Relaxed structures: I4/mmm Ba2SnO4(001) on P63/mmc MoSe2(0001)

5 cells of Ba2SnO4(001) on 9 of MoSe2(0001), with [1-10] along [1-100]; the film is strained by +1.7% and −2.2% in the plane and +0.4% along its normal. The learned potential PET-MAD placed the film on the substrate, for up to three pairs of terminations. DFT then relaxed up to 6 Å on each side of the interface, with the rest of the substrate held and the rest of the film rigid, and the same atoms of each slab alone.

The strained slab of I4/mmm Ba2SnO4(001) alone (30 Ba, 60 O and 15 Sn atoms), relaxed in r2SCAN+rVV10:
105
Lattice="0 5.733 0 -14.8948 -2.8665 0 0 0 30.72" pbc="T T F"
O -12.272 0.467 6.657
O -6.314 0.467 6.657
O -0.356 0.467 6.657
O -9.293 3.334 6.657
O -3.335 3.334 6.657
Ba -9.293 0.469 6.766
Ba -3.335 0.469 6.766
Ba -12.272 3.335 6.766
Ba -6.314 3.335 6.766
Ba -0.356 3.335 6.766
O -13.762 -0.965 8.704
O -10.783 -0.965 8.704
O -7.804 -0.965 8.704
Sn -12.272 0.468 8.701
Sn -6.314 0.468 8.701
Sn -0.356 0.468 8.701
O -13.762 1.901 8.704
O -10.783 1.901 8.704
O -7.804 1.901 8.704
O -4.825 1.901 8.704
O -1.846 1.901 8.704
Sn -9.293 3.335 8.701
Sn -3.335 3.335 8.701
O -4.825 4.768 8.704
O -1.846 4.768 8.704
Ba -9.294 0.468 10.66
Ba -3.336 0.468 10.66
Ba -12.273 3.335 10.66
Ba -6.315 3.335 10.66
Ba -0.357 3.335 10.66
O -12.272 0.468 10.774
O -6.315 0.468 10.774
O -0.356 0.468 10.774
O -9.293 3.334 10.774
O -3.336 3.334 10.774
O -9.294 0.467 13.286
O -3.336 0.467 13.286
O -12.273 3.333 13.286
O -6.315 3.333 13.286
O -0.357 3.333 13.286
Ba -12.273 0.469 13.406
Ba -6.315 0.469 13.406
Ba -0.357 0.469 13.406
Ba -9.294 3.335 13.406
Ba -3.336 3.335 13.406
O -13.762 -0.965 15.361
O -10.783 -0.965 15.362
O -7.804 -0.965 15.361
Sn -9.294 0.468 15.362
Sn -3.336 0.468 15.362
O -13.762 1.901 15.362
O -10.783 1.902 15.361
O -7.804 1.901 15.362
O -4.825 1.902 15.361
O -1.846 1.901 15.362
Sn -12.273 3.334 15.362
Sn -6.315 3.334 15.362
Sn -0.357 3.334 15.362
O -4.825 4.768 15.362
O -1.846 4.768 15.361
Ba -12.272 0.469 17.317
Ba -6.314 0.469 17.317
Ba -0.356 0.469 17.317
Ba -9.293 3.335 17.317
Ba -3.335 3.335 17.317
O -9.294 0.468 17.438
O -3.336 0.468 17.438
O -12.273 3.334 17.438
O -6.315 3.334 17.438
O -0.357 3.334 17.438
O -12.272 0.47 19.942
O -6.314 0.47 19.942
O -0.356 0.47 19.942
O -9.293 3.337 19.942
O -3.335 3.337 19.942
Ba -9.297 0.469 20.065
Ba -3.339 0.469 20.065
Ba -12.276 3.336 20.065
Ba -6.318 3.336 20.065
Ba -0.36 3.336 20.065
O -13.761 -0.965 22.014
O -10.782 -0.966 22.013
O -7.803 -0.965 22.014
Sn -12.272 0.468 22.016
Sn -6.314 0.468 22.016
Sn -0.356 0.468 22.016
O -13.761 1.901 22.013
O -10.782 1.902 22.014
O -7.803 1.901 22.013
O -4.825 1.902 22.014
O -1.845 1.901 22.013
Sn -9.293 3.334 22.016
Sn -3.335 3.334 22.016
O -4.824 4.767 22.013
O -1.846 4.768 22.014
Ba -9.289 0.469 23.964
Ba -3.331 0.469 23.964
Ba -12.268 3.335 23.964
Ba -6.31 3.335 23.964
Ba -0.352 3.335 23.964
O -12.273 0.468 24.059
O -6.315 0.468 24.059
O -0.357 0.468 24.059
O -9.293 3.334 24.059
O -3.336 3.334 24.059
